Relaxed point defects in LiCs2Ge3As (P213)

Each is one defect in a periodic cell, named by the atoms that it adds and removes. Nearby atoms may have rearranged, and its site needn't be the most stable one. Unless it was free, the lattice is the bulk crystal's, which may come from another functional.

One Ge vacancy (As8Cs16Ge23Li8, charge +2), relaxed in r2SCAN:
55
Lattice="9.5884 9.5884 0 9.5884 0 -9.5884 0 9.5884 -9.5884" pbc="T T T"
Ge 13.508 13.504 -18.29
Ge 15.272 15.293 -18.316
As 10.19 10.587 -18.204
Ge 18.087 18.513 -18.129
Li 12.008 11.975 -16.824
Li 16.788 16.627 -16.689
Ge 15.326 18.347 -15.363
Ge 13.534 10.487 -15.344
Ge 10.529 13.458 -15.26
As 18.361 15.205 -15.267
Cs 14.46 14.306 -14.464
Cs 9.607 9.586 -14.297
As 13.541 8.735 -13.551
Ge 15.326 10.47 -13.554
As 13.541 18.339 -13.566
Ge 10.526 5.639 -13.474
Ge 5.723 10.49 -13.537
Ge 8.73 13.438 -13.504
Ge 18.36 13.439 -13.481
Ge 10.437 15.247 -13.419
Li 12.334 16.523 -12.353
Li 12.032 7.237 -12.062
Li 16.65 12.121 -12.068
Cs 7.199 7.112 -12.003
Li 7.142 12.024 -11.976
Cs 12.061 11.936 -11.942
Ge 8.674 10.451 -10.553
Ge 13.45 5.712 -10.475
Ge 10.464 8.653 -10.531
As 5.668 13.518 -10.489
Ge 13.476 15.27 -10.455
As 15.275 13.492 -10.37
Ge 18.034 10.677 -10.254
Cs 9.605 4.874 -9.569
Cs 4.94 9.591 -9.594
Cs 14.249 9.565 -9.597
Cs 9.578 14.202 -9.576
Ge 8.675 8.671 -8.758
As 10.442 10.431 -8.765
Ge 5.646 5.737 -8.669
Ge 13.452 13.529 -8.653
Li 11.939 11.927 -7.274
Li 7.249 7.143 -7.176
Cs 7.237 11.993 -7.177
Cs 2.417 7.167 -7.058
Cs 12.006 7.18 -7.148
Cs 7.004 2.665 -6.959
As 8.765 5.672 -5.678
Ge 5.728 8.689 -5.745
Ge 13.502 10.524 -5.738
Ge 10.562 13.428 -5.667
Cs 9.602 9.575 -4.962
Cs 4.747 4.85 -4.73
Cs 2.488 2.433 -2.363
Cs 7.087 7.128 -2.426

One Ge vacancy (As8Cs16Ge23Li8, charge -2), relaxed in r2SCAN:
55
Lattice="9.5884 9.5884 0 9.5884 0 -9.5884 0 9.5884 -9.5884" pbc="T T T"
As 10.753 10.186 -18.602
Ge 18.542 17.992 -18.589
Ge 13.458 13.525 -18.21
Ge 15.243 15.309 -18.224
Li 11.798 11.838 -16.939
Li 16.945 16.858 -16.853
Ge 13.505 10.567 -15.301
Ge 15.296 18.254 -15.303
Ge 10.599 13.521 -15.215
As 18.294 15.234 -15.232
Cs 9.626 9.564 -14.475
Cs 14.336 14.475 -14.289
As 13.531 8.754 -13.551
Ge 5.749 10.501 -13.574
Ge 10.496 5.628 -13.466
Ge 15.304 10.518 -13.503
Ge 18.306 13.433 -13.454
Ge 8.764 13.455 -13.482
As 13.498 18.376 -13.489
Ge 10.441 15.371 -13.44
Li 12.061 7.203 -12.074
Cs 7.16 7.164 -11.97
Li 7.152 12.038 -11.991
Cs 12.021 11.956 -11.909
Li 16.838 11.922 -11.804
Li 10.825 17.865 -10.807
Ge 18.495 10.22 -10.746
As 15.171 13.613 -10.554
Ge 10.474 8.632 -10.539
Ge 8.677 10.435 -10.531
Ge 13.278 15.43 -10.518
Ge 13.454 5.717 -10.429
As 5.649 13.518 -10.409
Cs 9.58 4.666 -9.585
Cs 4.843 9.613 -9.59
Cs 14.562 9.6 -9.58
Cs 9.55 14.265 -9.547
Ge 5.571 5.778 -8.774
As 10.465 10.403 -8.759
Ge 13.427 13.572 -8.763
Ge 8.694 8.643 -8.746
Cs 7.496 2.175 -7.404
Li 11.995 11.964 -7.28
Li 7.192 7.108 -7.197
Cs 2.383 7.184 -7.088
Cs 11.972 7.214 -7.1
Cs 7.189 12.032 -7.119
Ge 13.554 10.51 -5.755
As 8.688 5.588 -5.7
Ge 5.714 8.757 -5.733
Ge 10.497 13.439 -5.665
Cs 4.886 4.721 -4.9
Cs 9.609 9.561 -4.859
Cs 7.166 7.13 -2.378
Cs 2.464 2.391 -2.35

One Ge vacancy (As8Cs16Ge23Li8, charge -4), relaxed in r2SCAN:
55
Lattice="9.5884 9.5884 0 9.5884 0 -9.5884 0 9.5884 -9.5884" pbc="T T T"
As 10.729 10.268 -18.583
Ge 13.498 13.56 -18.227
Ge 15.298 15.341 -18.206
Li 11.821 11.878 -16.952
Li 16.939 17.022 -16.878
Ge 15.579 18.714 -15.502
Ge 13.527 10.579 -15.314
As 18.282 15.277 -15.267
Ge 10.612 13.494 -15.225
Cs 9.523 9.548 -14.562
Cs 14.358 14.723 -14.29
As 13.536 8.768 -13.565
Ge 8.724 13.361 -13.551
Ge 10.5 5.656 -13.514
Ge 15.322 10.519 -13.508
Ge 18.313 13.463 -13.494
Ge 10.418 15.301 -13.403
Ge 5.422 10.152 -13.279
As 12.969 18.196 -13.004
Li 12.073 7.207 -12.089
Li 7.011 11.889 -12.094
Cs 7.108 7.162 -11.99
Cs 12.052 11.96 -11.939
Li 16.859 11.937 -11.816
Li 11.041 18.093 -10.981
Ge 18.503 10.242 -10.766
Ge 10.472 8.654 -10.554
Ge 8.669 10.453 -10.533
As 15.187 13.576 -10.545
Ge 13.212 15.417 -10.514
Ge 13.52 5.762 -10.429
As 5.687 13.534 -10.431
Cs 9.649 4.777 -9.675
Cs 4.78 9.596 -9.59
Cs 9.581 14.305 -9.562
Cs 14.631 9.624 -9.419
Ge 9.117 17.926 -9.147
Ge 5.534 5.758 -8.789
Ge 8.697 8.65 -8.755
As 10.471 10.414 -8.76
Ge 13.424 13.517 -8.761
Cs 7.654 2.322 -7.568
Li 7.179 7.075 -7.212
Cs 2.406 7.189 -7.098
Cs 11.997 7.19 -7.065
Li 12.1 11.843 -7.13
Cs 7.2 12.053 -7.123
As 8.707 5.564 -5.712
Ge 5.727 8.754 -5.74
Ge 10.516 13.444 -5.691
Ge 13.314 10.173 -5.463
Cs 4.922 4.401 -4.935
Cs 9.636 9.553 -4.833
Cs 7.197 7.14 -2.4
Cs 2.445 2.411 -2.326

One Ge vacancy (As8Cs16Ge23Li8, charge +1, atomic moments summing to 0.4 μB), relaxed in r2SCAN:
55
Lattice="9.5884 9.5884 0 9.5884 0 -9.5884 0 9.5884 -9.5884" pbc="T T T"
Ge 13.44 13.553 -18.293
Ge 18.299 18.373 -18.297
Ge 15.236 15.343 -18.248
Li 12.074 12.096 -16.692
Li 16.852 16.731 -16.72
Ge 13.517 10.5 -15.301
Ge 10.431 13.421 -15.261
Ge 15.307 18.334 -15.311
As 18.328 15.254 -15.214
Cs 9.568 9.598 -14.259
Cs 14.399 14.435 -14.325
As 13.553 8.762 -13.502
Ge 5.698 10.5 -13.498
Ge 15.313 10.528 -13.512
Ge 10.514 15.224 -13.486
As 13.532 18.317 -13.529
Ge 10.515 5.674 -13.438
Ge 8.697 13.492 -13.444
Ge 18.339 13.48 -13.438
Cs 7.167 7.169 -11.952
Li 12.013 7.28 -12.036
Li 11.934 16.866 -12.015
Li 7.122 12.049 -11.941
Cs 12.018 11.984 -11.896
Li 16.746 12.069 -11.934
Ge 13.455 5.776 -10.456
Ge 10.452 8.693 -10.489
Ge 8.659 10.497 -10.502
Ge 13.425 15.339 -10.453
As 5.657 13.567 -10.436
As 15.218 13.558 -10.434
Ge 18.333 10.534 -10.318
As 10.527 18.392 -10.345
Cs 9.561 4.919 -9.568
Cs 4.865 9.597 -9.577
Cs 14.322 9.616 -9.569
Cs 9.592 14.393 -9.559
Ge 5.633 5.759 -8.677
Ge 8.666 8.72 -8.707
As 10.438 10.473 -8.728
Ge 13.449 13.563 -8.655
Li 7.231 7.167 -7.158
Li 11.943 11.967 -7.232
Cs 7.08 2.541 -7.076
Cs 11.949 7.232 -7.089
Cs 7.235 12.046 -7.14
Cs 2.424 7.171 -7.042
Ge 5.738 8.735 -5.698
Ge 13.497 10.525 -5.7
As 8.712 5.674 -5.649
Ge 10.533 13.476 -5.637
Cs 9.597 9.61 -4.752
Cs 4.783 4.84 -4.736
Cs 2.492 2.422 -2.389
Cs 7.159 7.138 -2.443

One Ge vacancy (As8Cs16Ge23Li8, charge -1, atomic moments summing to 0.3 μB), relaxed in r2SCAN:
55
Lattice="9.5884 9.5884 0 9.5884 0 -9.5884 0 9.5884 -9.5884" pbc="T T T"
Ge 18.482 18.048 -18.613
Ge 13.456 13.515 -18.21
Ge 15.234 15.3 -18.228
Li 11.788 11.826 -16.95
Li 16.926 16.806 -16.854
Ge 13.493 10.558 -15.314
Ge 15.311 18.275 -15.312
Ge 10.589 13.53 -15.208
As 18.316 15.237 -15.246
Cs 9.625 9.567 -14.436
Cs 14.341 14.46 -14.312
As 13.528 8.754 -13.557
Ge 5.746 10.496 -13.56
Ge 10.513 5.634 -13.478
Ge 15.291 10.52 -13.52
Ge 18.322 13.446 -13.47
Ge 8.758 13.467 -13.47
As 13.522 18.347 -13.505
Ge 10.445 15.372 -13.417
Li 12.067 7.203 -12.071
Cs 7.171 7.159 -11.971
Li 7.153 12.038 -11.985
Cs 12.018 11.967 -11.915
Li 16.81 11.953 -11.878
Li 10.873 17.807 -10.842
Ge 18.426 10.238 -10.667
Ge 10.481 8.634 -10.534
Ge 8.686 10.438 -10.535
As 15.173 13.597 -10.539
Ge 13.347 15.405 -10.492
Ge 13.444 5.709 -10.424
As 5.646 13.512 -10.41
Cs 9.608 4.71 -9.596
Cs 4.899 9.615 -9.587
Cs 14.46 9.584 -9.594
Cs 9.538 14.252 -9.555
As 1.242 10.112 -9.094
As 10.47 10.409 -8.759
Ge 5.617 5.743 -8.738
Ge 8.695 8.653 -8.745
Ge 13.448 13.555 -8.727
Cs 7.371 2.312 -7.311
Li 11.989 11.947 -7.274
Li 7.215 7.121 -7.185
Cs 2.427 7.166 -7.076
Cs 11.97 7.214 -7.091
Cs 7.19 12.03 -7.127
As 8.694 5.617 -5.673
Ge 5.709 8.757 -5.745
Ge 13.549 10.507 -5.745
Ge 10.515 13.44 -5.674
Cs 4.867 4.731 -4.872
Cs 9.588 9.576 -4.869
Cs 2.515 2.418 -2.374
Cs 7.087 7.096 -2.425

One Ge vacancy (As8Cs16Ge23Li8, charge -3, atomic moments summing to 0.4 μB), relaxed in r2SCAN:
55
Lattice="9.5884 9.5884 0 9.5884 0 -9.5884 0 9.5884 -9.5884" pbc="T T T"
As 10.739 10.27 -18.597
Ge 13.485 13.561 -18.216
Ge 15.274 15.348 -18.214
Li 11.812 11.874 -16.945
Li 16.986 16.964 -16.915
Ge 13.512 10.569 -15.311
As 18.296 15.272 -15.267
Ge 15.369 18.315 -15.342
Ge 10.583 13.474 -15.231
Cs 9.563 9.548 -14.503
Cs 14.322 14.549 -14.263
As 13.539 8.762 -13.556
Ge 10.497 5.656 -13.497
Ge 15.313 10.525 -13.513
Ge 8.729 13.393 -13.52
Ge 18.302 13.468 -13.486
Ge 5.574 10.314 -13.394
Ge 10.415 15.314 -13.447
As 13.189 18.321 -13.183
Li 12.069 7.211 -12.086
Cs 7.1 7.142 -11.977
Li 7.072 11.975 -12.024
Cs 12.037 11.954 -11.918
Li 16.851 11.935 -11.823
Li 11.029 18.091 -10.973
Ge 18.512 10.259 -10.774
Ge 10.47 8.641 -10.545
Ge 8.671 10.447 -10.533
As 15.213 13.545 -10.513
Ge 13.276 15.385 -10.512
Ge 13.484 5.765 -10.42
As 5.675 13.561 -10.415
Cs 9.587 4.695 -9.606
Cs 4.808 9.595 -9.596
Cs 9.604 14.322 -9.59
Cs 14.583 9.616 -9.506
Ge 9.083 17.965 -9.126
Ge 5.573 5.742 -8.769
Ge 8.693 8.649 -8.753
As 10.467 10.412 -8.76
Ge 13.441 13.521 -8.745
Cs 7.534 2.152 -7.449
Li 7.189 7.093 -7.206
Li 12.043 11.9 -7.201
Cs 2.4 7.198 -7.118
Cs 7.196 12.058 -7.137
Cs 11.989 7.193 -7.049
As 8.681 5.545 -5.726
Ge 5.722 8.759 -5.741
Ge 10.498 13.46 -5.69
Ge 13.413 10.334 -5.577
Cs 4.898 4.599 -4.911
Cs 9.627 9.565 -4.851
Cs 7.199 7.157 -2.393
Cs 2.461 2.445 -2.344

One As vacancy (As7Cs16Ge24Li8, charge +1), relaxed in r2SCAN:
55
Lattice="9.5884 9.5884 0 9.5884 0 -9.5884 0 9.5884 -9.5884" pbc="T T T"
Ge 13.438 13.512 -18.312
Ge 15.234 15.305 -18.272
Ge 18.309 18.315 -18.335
Li 12.07 12.069 -16.703
Li 16.843 16.741 -16.746
Ge 13.515 10.47 -15.331
Ge 10.476 13.444 -15.254
Ge 15.306 18.308 -15.326
As 18.316 15.238 -15.24
Cs 9.574 9.564 -14.286
Cs 14.406 14.405 -14.349
Ge 10.501 5.649 -13.464
As 13.54 8.723 -13.544
Ge 5.716 10.497 -13.537
Ge 15.314 10.477 -13.544
Ge 8.71 13.466 -13.469
Ge 18.322 13.456 -13.469
Ge 10.486 15.242 -13.464
As 13.537 18.331 -13.544
Li 12.02 7.238 -12.062
Cs 7.161 7.137 -11.982
Li 7.133 12.03 -11.963
Li 12.029 16.844 -12.044
Cs 12.026 11.955 -11.911
Li 16.74 12.036 -11.947
Ge 13.444 5.736 -10.472
Ge 10.46 8.66 -10.516
Ge 18.312 10.441 -10.46
Ge 8.666 10.462 -10.531
As 5.649 13.526 -10.458
As 15.224 13.524 -10.457
Ge 13.433 15.311 -10.466
Ge 10.441 18.311 -10.453
Cs 9.56 4.887 -9.599
Cs 4.891 9.567 -9.615
Cs 14.364 9.591 -9.582
Cs 9.582 14.362 -9.569
Ge 5.643 5.718 -8.694
Ge 8.67 8.682 -8.737
As 10.438 10.437 -8.749
Ge 13.456 13.527 -8.681
Li 11.934 11.944 -7.26
Li 7.237 7.133 -7.186
Cs 7.23 12.015 -7.163
Cs 7.125 2.48 -7.139
Cs 2.416 7.126 -7.069
Cs 11.964 7.212 -7.104
As 8.718 5.657 -5.666
Ge 5.726 8.696 -5.743
Ge 13.51 10.512 -5.737
Ge 10.514 13.454 -5.668
Cs 4.775 4.775 -4.803
Cs 9.596 9.584 -4.803
Cs 7.063 7.053 -2.508
Cs 2.484 2.405 -2.446

One As vacancy (As7Cs16Ge24Li8, charge -1, atomic moments summing to 0.7 μB), relaxed in r2SCAN:
55
Lattice="9.5884 9.5884 0 9.5884 0 -9.5884 0 9.5884 -9.5884" pbc="T T T"
Ge 13.412 13.377 -18.314
Ge 15.194 15.217 -18.193
Ge 9.007 9.039 -17.997
Li 11.082 10.976 -17.577
Li 16.929 16.838 -16.867
Ge 13.298 10.52 -15.433
Ge 10.504 13.356 -15.408
As 18.3 15.239 -15.251
Ge 15.312 18.283 -15.326
Cs 14.374 14.384 -14.388
Cs 9.55 9.53 -14.248
As 13.484 8.777 -13.574
Ge 15.148 10.628 -13.646
Ge 10.608 15.16 -13.58
Ge 10.478 5.645 -13.456
Ge 5.718 10.468 -13.525
Ge 8.789 13.432 -13.505
Ge 18.296 13.451 -13.466
As 13.525 18.308 -13.546
Cs 7.168 7.128 -11.978
Li 12.056 7.233 -12.042
Li 7.172 12.056 -11.971
Li 11.895 16.898 -11.971
Li 16.787 11.906 -11.916
Cs 12.009 11.958 -11.91
Ge 10.477 8.665 -10.487
Ge 8.681 10.465 -10.499
As 5.665 13.549 -10.477
As 15.252 13.522 -10.462
Ge 13.453 15.328 -10.486
Ge 13.444 5.709 -10.429
Ge 18.471 10.661 -10.307
Ge 10.703 18.52 -10.247
Cs 9.547 4.846 -9.594
Cs 4.883 9.554 -9.644
Cs 14.495 9.623 -9.57
Cs 9.635 14.479 -9.565
Ge 5.664 5.732 -8.71
Ge 8.696 8.691 -8.699
As 10.465 10.451 -8.726
Ge 13.477 13.546 -8.691
Cs 7.221 12.009 -7.183
Li 11.968 11.972 -7.236
Cs 7.14 2.477 -7.107
Cs 2.417 7.12 -7.063
Li 7.222 7.17 -7.119
Cs 11.966 7.206 -7.126
Ge 5.63 8.793 -5.784
As 8.735 5.634 -5.663
Ge 13.524 10.502 -5.728
Ge 10.502 13.454 -5.655
Cs 4.857 4.867 -4.718
Cs 9.587 9.608 -4.669
Cs 2.492 2.415 -2.418
Cs 7.294 7.275 -2.281

One As vacancy (As7Cs16Ge24Li8, charge -3), loosely relaxed in r2SCAN:
55
Lattice="9.5884 9.5884 0 9.5884 0 -9.5884 0 9.5884 -9.5884" pbc="T T T"
Ge 13.414 13.349 -18.372
Ge 15.15 15.211 -18.146
Ge 18.523 18.534 -17.97
Li 10.804 10.737 -17.908
Li 16.879 16.812 -16.945
Ge 13.27 10.592 -15.452
Ge 10.541 13.331 -15.444
Ge 15.307 18.264 -15.318
As 18.296 15.242 -15.237
Cs 14.374 14.385 -14.388
Cs 9.546 9.52 -14.293
As 13.474 8.848 -13.576
Ge 15.158 10.68 -13.643
Ge 10.639 15.148 -13.599
Ge 5.716 10.465 -13.522
Ge 8.833 13.415 -13.519
Ge 18.302 13.436 -13.452
As 13.505 18.319 -13.527
Ge 10.482 5.64 -13.44
Li 12.07 7.268 -12.054
Cs 7.175 7.133 -11.968
Li 7.194 12.066 -11.973
Li 11.808 16.894 -11.978
Li 16.832 11.817 -11.89
Cs 12.01 11.969 -11.909
Ge 10.472 8.659 -10.474
Ge 8.666 10.453 -10.492
As 15.281 13.522 -10.451
As 5.712 13.616 -10.492
Ge 13.465 15.339 -10.488
Ge 13.46 5.737 -10.435
Ge 18.475 10.655 -10.299
Ge 10.713 18.467 -10.272
Cs 9.54 4.791 -9.582
Cs 4.82 9.546 -9.634
Cs 14.608 9.639 -9.586
Cs 9.676 14.605 -9.55
Ge 5.678 5.741 -8.708
Ge 8.705 8.701 -8.675
As 10.479 10.483 -8.749
Ge 13.488 13.552 -8.695
Cs 7.232 12.028 -7.195
Li 11.977 11.979 -7.233
Cs 7.232 2.399 -7.131
Cs 2.381 7.208 -7.076
Li 7.215 7.188 -7.096
Cs 11.965 7.225 -7.125
Ge 5.613 8.86 -5.789
As 8.758 5.621 -5.667
Ge 13.531 10.499 -5.727
Ge 10.507 13.462 -5.647
Cs 4.905 4.906 -4.691
Cs 9.521 9.557 -4.559
Cs 2.433 2.351 -2.328
Cs 7.435 7.375 -2.065

One As vacancy (As7Cs16Ge24Li8, charge -2, atomic moments summing to 0.4 μB), loosely relaxed in r2SCAN:
55
Lattice="9.5884 9.5884 0 9.5884 0 -9.5884 0 9.5884 -9.5884" pbc="T T T"
Ge 13.42 13.367 -18.321
Ge 15.18 15.219 -18.167
Ge 18.456 18.467 -18.157
Li 10.856 10.838 -17.966
Li 16.894 16.808 -16.868
Ge 13.286 10.552 -15.435
Ge 10.532 13.333 -15.433
Ge 15.31 18.28 -15.302
As 18.304 15.244 -15.233
Cs 14.375 14.383 -14.37
Cs 9.569 9.541 -14.323
As 13.492 8.81 -13.562
Ge 15.158 10.655 -13.638
Ge 10.631 15.142 -13.592
Ge 5.715 10.475 -13.509
Ge 8.814 13.419 -13.52
As 13.517 18.315 -13.522
Ge 10.489 5.645 -13.443
Ge 18.302 13.449 -13.447
Cs 7.178 7.14 -11.959
Li 12.072 7.251 -12.042
Li 7.185 12.069 -11.972
Li 11.845 16.878 -11.962
Li 16.799 11.855 -11.892
Cs 12.019 11.968 -11.906
Ge 10.478 8.668 -10.486
Ge 8.675 10.465 -10.502
As 5.69 13.578 -10.472
Ge 13.459 15.337 -10.477
Ge 13.453 5.718 -10.421
As 15.271 13.526 -10.447
Ge 18.455 10.718 -10.259
Ge 10.743 18.46 -10.223
Cs 9.545 4.841 -9.575
Cs 4.859 9.556 -9.619
Cs 14.548 9.627 -9.588
Cs 9.646 14.532 -9.57
Ge 5.671 5.741 -8.699
Ge 8.707 8.707 -8.686
As 10.475 10.475 -8.747
Ge 13.485 13.551 -8.684
Cs 7.234 12.016 -7.177
Li 11.973 11.975 -7.228
Cs 7.169 2.453 -7.128
Cs 2.41 7.157 -7.076
Li 7.23 7.186 -7.096
Cs 11.966 7.224 -7.118
Ge 5.626 8.826 -5.78
As 8.759 5.622 -5.671
Ge 13.526 10.503 -5.714
Ge 10.506 13.458 -5.643
Cs 4.886 4.894 -4.696
Cs 9.567 9.598 -4.549
Cs 2.464 2.39 -2.356
Cs 7.373 7.336 -2.204

One interstitial Cs atom (As8Cs17Ge24Li8, charge +1), relaxed in r2SCAN:
57
Lattice="9.5884 9.5884 0 9.5884 0 -9.5884 0 9.5884 -9.5884" pbc="T T T"
Ge 18.346 18.354 -18.379
As 10.616 10.428 -18.341
Ge 15.169 15.419 -18.345
Ge 13.321 13.715 -18.183
Li 16.808 16.814 -16.842
Li 11.905 12.014 -16.696
Ge 15.203 18.331 -15.415
Ge 13.562 10.514 -15.295
As 18.321 15.282 -15.344
Ge 10.267 13.16 -14.926
Cs 9.506 9.515 -14.491
Cs 14.745 14.219 -14.231
Ge 10.54 5.739 -13.593
Ge 5.574 10.461 -13.581
Ge 15.459 10.535 -13.627
Ge 18.418 13.515 -13.567
As 13.41 18.288 -13.642
As 13.664 8.806 -13.458
Ge 8.414 13.297 -13.26
Ge 10.259 14.951 -13.11
Li 11.933 7.377 -12.14
Cs 7.1 7.219 -12.04
Li 16.964 12.102 -12.049
Li 12.017 16.682 -12.043
Li 6.721 11.994 -11.933
Cs 12.118 11.989 -11.937
Ge 10.121 8.969 -10.875
Ge 13.387 5.723 -10.572
Ge 18.525 10.542 -10.593
Ge 8.16 10.45 -10.521
As 15.42 13.613 -10.49
Ge 13.547 15.309 -10.452
Ge 10.582 18.226 -10.52
As 5.492 13.495 -10.348
Cs 15.142 10.072 -10.031
Cs 9.578 4.848 -9.647
Cs 4.694 9.542 -9.537
Cs 9.526 14.453 -9.501
As 10.153 10.776 -9.085
Ge 5.74 5.734 -8.656
Ge 8.771 8.721 -8.743
Ge 13.628 13.469 -8.726
Cs 12.58 8.49 -8.631
Li 11.876 11.988 -7.418
Cs 7.166 12.041 -7.236
Cs 7.229 2.417 -7.125
Li 7.358 7.134 -7.116
Cs 2.444 7.228 -7.139
Cs 11.952 6.362 -6.213
Ge 13.4 10.548 -5.784
Ge 10.571 13.534 -5.781
Ge 5.743 8.692 -5.747
As 8.64 5.507 -5.448
Cs 4.757 4.827 -4.815
Cs 9.612 9.622 -4.841
Cs 2.462 2.403 -2.384
Cs 7.176 7.114 -2.355

One interstitial Li atom (As8Cs16Ge24Li9, charge +1), relaxed in r2SCAN:
57
Lattice="9.5884 9.5884 0 9.5884 0 -9.5884 0 9.5884 -9.5884" pbc="T T T"
As 10.41 10.37 -18.261
Ge 15.171 15.275 -18.196
Ge 18.228 18.195 -18.247
Li 11.911 12.039 -16.904
Li 16.818 16.682 -16.645
Ge 13.678 10.697 -15.512
Ge 10.462 13.421 -15.223
Ge 15.266 18.264 -15.22
As 18.38 15.318 -15.023
Cs 9.594 9.608 -14.39
Cs 14.387 14.425 -14.339
As 13.686 8.898 -13.792
Ge 15.433 10.643 -13.682
Ge 5.688 10.446 -13.417
Ge 8.694 13.437 -13.421
Ge 10.474 15.208 -13.448
As 13.507 18.29 -13.436
Ge 10.605 5.685 -13.271
Ge 18.388 13.502 -13.292
Li 12.303 7.481 -12.385
Cs 12.102 12.039 -12.01
Li 11.984 16.779 -12.003
Cs 7.118 7.089 -11.894
Li 7.108 12.021 -11.878
Li 16.722 12.02 -11.897
Ge 10.693 8.915 -10.757
Ge 13.709 6.059 -10.605
Li 11.072 6.307 -10.535
Ge 8.65 10.346 -10.45
Ge 18.21 10.378 -10.452
As 5.458 13.533 -10.433
As 15.15 13.462 -10.379
Ge 13.394 15.28 -10.395
Ge 10.428 18.19 -10.444
Cs 4.786 9.554 -9.608
Cs 9.593 14.379 -9.583
Cs 14.392 9.649 -9.526
Cs 9.138 4.338 -9.274
Ge 8.968 8.323 -8.958
Ge 13.108 4.265 -8.868
As 10.476 10.298 -8.694
Ge 5.584 5.66 -8.605
Ge 13.38 13.496 -8.603
Li 7.298 7.124 -7.251
Li 11.902 11.911 -7.158
Cs 7.354 12.131 -7.182
Cs 2.399 7.226 -7.08
Cs 7.068 2.279 -6.965
Cs 11.975 7.211 -6.939
Ge 5.893 8.897 -5.926
As 8.681 5.625 -5.617
Ge 13.476 10.483 -5.611
Ge 10.574 13.512 -5.495
Cs 4.832 4.801 -4.749
Cs 9.632 9.593 -4.742
Cs 7.254 7.239 -2.462
Cs 2.375 2.296 -2.265

One interstitial Ge atom (As8Cs16Ge25Li8, charge +2), relaxed in r2SCAN:
57
Lattice="9.5884 9.5884 0 9.5884 0 -9.5884 0 9.5884 -9.5884" pbc="T T T"
Ge 17.932 17.872 -18.619
Ge 13.288 13.391 -18.415
Ge 15.121 15.195 -18.299
As 9.946 9.946 -17.638
Li 11.947 11.943 -16.697
Li 16.602 16.438 -16.711
Ge 15.392 18.281 -15.422
Ge 13.565 10.501 -15.281
As 18.308 15.268 -15.287
Ge 10.538 13.507 -15.204
Cs 14.363 14.346 -14.4
Cs 9.605 9.566 -14.072
Ge 5.83 10.489 -13.679
As 13.589 18.388 -13.657
Ge 10.504 5.697 -13.542
As 13.609 8.734 -13.507
Ge 15.377 10.482 -13.5
Ge 18.384 13.461 -13.521
Ge 8.743 13.52 -13.444
Ge 10.492 15.307 -13.416
Li 12.214 16.787 -12.201
Li 12.031 7.251 -12.096
Cs 7.154 7.157 -12.026
Li 7.148 12.034 -12.01
Li 16.674 12.171 -12.038
Cs 12.07 11.994 -11.914
Ge 13.385 5.658 -10.529
Ge 10.485 8.684 -10.516
Ge 8.694 10.487 -10.532
As 5.583 13.437 -10.485
As 15.257 13.586 -10.458
Ge 13.459 15.37 -10.451
Ge 18.208 10.473 -10.261
Ge 10.547 18.21 -10.229
Cs 9.557 4.998 -9.64
Cs 4.987 9.592 -9.632
Cs 14.258 9.553 -9.637
Cs 9.594 14.23 -9.595
As 10.474 10.467 -8.758
Ge 5.687 5.787 -8.711
Ge 8.703 8.716 -8.739
Ge 13.5 13.583 -8.678
Li 11.988 11.983 -7.297
Li 7.297 7.184 -7.184
Cs 7.2 12.018 -7.184
Cs 7.167 2.621 -7.098
Cs 11.988 7.174 -7.138
Cs 2.527 7.126 -6.986
Ge 13.636 10.492 -5.92
Ge 10.501 13.516 -5.783
As 8.771 5.709 -5.651
Ge 5.783 8.735 -5.723
Cs 4.976 4.953 -4.952
Cs 9.642 9.607 -4.906
Cs 2.824 2.682 -3.024
Cs 7.052 7.01 -2.483
Ge 1.493 1.529 -0.273

One interstitial Ge atom (As8Cs16Ge25Li8, charge +4), relaxed in r2SCAN:
57
Lattice="9.5884 9.5884 0 9.5884 0 -9.5884 0 9.5884 -9.5884" pbc="T T T"
As 10.42 10.392 -18.334
Ge 18.239 18.199 -18.309
Ge 14.989 15.348 -18.11
Li 11.769 11.926 -16.786
Li 16.857 16.773 -16.601
Ge 13.622 10.654 -15.472
As 18.371 15.246 -15.161
Ge 10.48 13.436 -15.148
Ge 15.353 18.317 -15.145
Cs 9.564 9.609 -14.651
Cs 14.43 14.378 -14.19
As 13.604 8.838 -13.768
Ge 15.364 10.563 -13.627
Ge 18.287 13.394 -13.465
Ge 10.563 5.463 -13.399
Ge 8.673 13.447 -13.372
Ge 5.808 10.465 -13.316
Ge 10.459 15.183 -13.326
As 13.631 18.331 -13.319
Li 12.192 7.193 -12.618
Cs 7.157 7.003 -11.979
Cs 12.162 12.035 -12.048
Li 12.012 16.806 -12.013
Li 16.692 11.982 -11.934
Li 6.884 12.277 -11.926
Ge 10.526 8.879 -11.269
Ge 13.943 6.657 -10.564
Ge 18.237 10.357 -10.528
Ge 10.457 18.17 -10.469
As 15.153 13.485 -10.441
Ge 13.382 15.282 -10.427
Ge 11.416 6.907 -10.009
Ge 8.788 10.067 -10.02
Cs 4.659 9.431 -9.593
Cs 9.113 4.268 -9.509
Cs 9.67 14.476 -9.523
Cs 14.676 9.904 -9.421
Ge 9.34 7.88 -8.899
As 11.101 9.691 -8.945
Ge 12.726 4.771 -8.843
Ge 5.592 5.667 -8.67
Ge 13.386 13.493 -8.658
Li 12.04 11.857 -7.154
Li 7.156 6.965 -7.101
Cs 2.383 7.185 -7.103
Cs 7.181 12.167 -7.095
Cs 7.126 2.422 -6.93
Cs 12.082 7.223 -6.386
Ge 5.828 8.861 -5.906
Ge 10.465 13.358 -5.681
As 8.731 5.642 -5.568
Ge 13.573 10.513 -5.51
Cs 4.748 4.793 -4.868
Cs 9.568 9.636 -4.764
Cs 7.366 7.32 -2.593
Cs 2.246 2.19 -2.393
As 4.798 4.242 -0.991
